Relaxed point defects in MoS2 (P63/mmc)

Each is one defect in a periodic cell, named by the atoms that it adds and removes. Nearby atoms may have rearranged, and its site needn't be the most stable one. Unless it was free, the lattice is the bulk crystal's, which may come from another functional.

P in place of one S atom (Mo18PS35, charge +1), relaxed in r2SCAN+rVV10:
54
Lattice="9.5191 0 0 4.7595 8.2437 0 0 0 12.4349" pbc="T T T"
S 1.598 0.916 1.58
S 4.77 0.918 1.584
S 7.94 0.916 1.581
S 3.182 3.665 1.584
S 6.356 3.664 1.584
S 9.529 3.668 1.579
S 4.768 6.411 1.584
S 7.943 6.412 1.583
S 11.115 6.413 1.584
Mo 3.176 1.83 3.139
Mo 6.352 1.83 3.14
Mo 9.523 1.832 3.131
Mo 4.764 4.577 3.14
Mo 7.938 4.577 3.138
Mo 11.108 4.578 3.14
Mo 6.35 7.327 3.138
Mo 9.523 7.328 3.138
Mo 12.696 7.328 3.14
S 1.587 0.925 4.685
S 4.767 0.922 4.686
S 7.95 0.927 4.688
S 3.18 3.668 4.686
S 6.355 3.669 4.686
S 9.527 3.661 4.687
S 4.768 6.419 4.685
S 7.94 6.418 4.685
S 11.114 6.418 4.687
S 3.167 1.82 7.75
S 6.336 1.821 7.748
P 9.513 1.821 7.735
S 4.753 4.568 7.742
S 12.684 7.314 7.747
S 7.922 4.57 7.754
S 11.099 4.569 7.751
S 6.34 7.312 7.752
S 9.512 7.317 7.76
Mo 1.583 0.91 9.288
Mo 4.759 0.919 9.3
Mo 7.939 0.915 9.285
Mo 3.178 3.661 9.287
Mo 6.336 3.66 9.289
Mo 9.516 3.662 9.291
Mo 4.756 6.399 9.288
Mo 7.93 6.407 9.301
Mo 11.11 6.406 9.299
S 3.168 1.832 10.843
S 6.339 1.834 10.843
S 9.514 1.826 10.843
S 4.75 4.571 10.842
S 7.912 4.569 10.845
S 11.109 4.57 10.843
S 6.329 7.311 10.844
S 9.512 7.319 10.848
S 12.696 7.315 10.843

One Mo vacancy (Mo23S48), relaxed in r2SCAN+D4:
71
Lattice="-9.5224 -5.4978 0 9.5224 -5.4978 0 0 0 12.4847" pbc="T T T"
S -3.12 -7.362 1.579
S 3.12 -7.362 1.579
S -6.313 -7.341 1.571
S 0 -7.259 1.552
S 6.313 -7.341 1.571
S -7.874 -4.617 1.552
S -4.735 -4.606 1.571
S 4.735 -4.606 1.571
S 7.874 -4.617 1.552
S -1.579 -4.546 1.571
S 1.579 -4.546 1.571
S 0 -1.77 1.579
Mo -7.889 -6.378 3.121
Mo -4.719 -6.438 3.121
Mo -1.533 -6.392 3.121
Mo 1.533 -6.392 3.121
Mo 4.719 -6.438 3.121
Mo 7.889 -6.378 3.121
Mo -6.357 -3.723 3.121
Mo -3.174 -3.665 3.121
Mo 3.174 -3.665 3.121
Mo 6.357 -3.723 3.121
Mo 0 -3.616 3.121
S -3.12 -7.362 4.663
S 3.12 -7.362 4.663
S -6.313 -7.341 4.671
S 0 -7.259 4.69
S 6.313 -7.341 4.671
S -7.874 -4.617 4.69
S -4.735 -4.606 4.671
S 4.735 -4.606 4.671
S 7.874 -4.617 4.69
S -1.579 -4.546 4.671
S 1.579 -4.546 4.671
S 0 -1.77 4.663
S 0 -9.163 7.81
S -7.935 -6.413 7.809
S -4.76 -6.415 7.811
S -1.586 -6.414 7.809
S 1.586 -6.414 7.809
S 4.76 -6.415 7.811
S 7.935 -6.413 7.809
S -6.349 -3.666 7.809
S -3.174 -3.665 7.81
S 0 -3.664 7.811
S 3.174 -3.665 7.81
S 6.349 -3.666 7.809
Mo -3.173 -7.331 9.364
Mo 0 -7.33 9.364
Mo 3.173 -7.331 9.364
Mo -7.935 -4.582 9.364
Mo -4.762 -4.582 9.364
Mo -1.587 -4.582 9.364
Mo 1.587 -4.582 9.364
Mo 4.762 -4.582 9.364
Mo 7.935 -4.582 9.364
Mo -3.174 -1.832 9.364
Mo 0 -1.831 9.364
Mo 3.174 -1.832 9.364
S 0 -9.163 10.917
S -7.935 -6.413 10.918
S -4.76 -6.415 10.916
S -1.586 -6.414 10.918
S 1.586 -6.414 10.918
S 4.76 -6.415 10.916
S 7.935 -6.413 10.918
S -6.349 -3.666 10.918
S -3.174 -3.665 10.917
S 0 -3.664 10.916
S 3.174 -3.665 10.917
S 6.349 -3.666 10.918
